Relaxed point defects in PtPd3As8 (P21)

Each is one defect in a periodic cell, named by the atoms that it adds and removes. Nearby atoms may have rearranged, and its site needn't be the most stable one. Unless it was free, the lattice is the bulk crystal's, which may come from another functional.

One interstitial H atom (As32HPd12Pt4), relaxed in r2SCAN+rVV10 with the lattice free:
49
Lattice="-6.0834 0.013 6.0248 6.0859 12.0597 -12.026 6.0925 24.1057 -30.0834" pbc="T T T"
As 8.75 34.068 -36.888
As 7.954 29.306 -32.36
As 5.693 32.308 -32.27
As 6.498 27.976 -30.935
As 4.209 31.021 -30.838
As 7.943 24.962 -29.338
As 3.45 27.973 -29.284
Pd 4.128 25.658 -28.588
As 6.467 26.237 -27.903
As 7.27 23.241 -26.318
As 3.429 26.28 -26.278
Pd 4.99 22.554 -25.577
Pt 1.087 25.669 -25.593
As 4.884 24.954 -24.843
As 5.673 21.943 -23.261
Pt 4.993 19.632 -22.56
Pd 1.949 22.568 -22.569
As 2.655 20.251 -21.862
As 4.225 23.268 -21.82
H 7.291 18.338 -20.17
As 5.655 20.298 -20.245
Pd 4.133 16.526 -19.575
Pd 1.951 19.643 -19.55
As 4.231 18.948 -18.807
As 2.64 21.953 -18.843
As 3.444 15.907 -17.272
As 1.193 18.937 -17.263
Pd 1.083 16.483 -16.604
As -1.18 17.228 -15.828
As 1.861 16.91 -14.342
As 3.443 14.184 -14.244
Pt 1.084 13.573 -13.557
As 4.896 12.901 -12.798
As 0.351 15.848 -12.809
As 1.845 12.915 -11.275
Pd 1.939 10.511 -10.547
Pd -1.948 13.612 -10.537
As 4.215 11.206 -9.791
As 0.39 14.23 -9.842
As 1.17 11.219 -8.268
Pd 1.937 7.715 -7.498
Pd -1.113 10.524 -7.513
As 1.183 6.912 -5.237
As -0.418 9.904 -5.202
Pd 1.096 4.476 -4.544
Pt -1.094 7.594 -4.496
As -1.178 5.176 -3.794
As -3.433 8.23 -3.822
Pd -1.931 4.484 -1.505
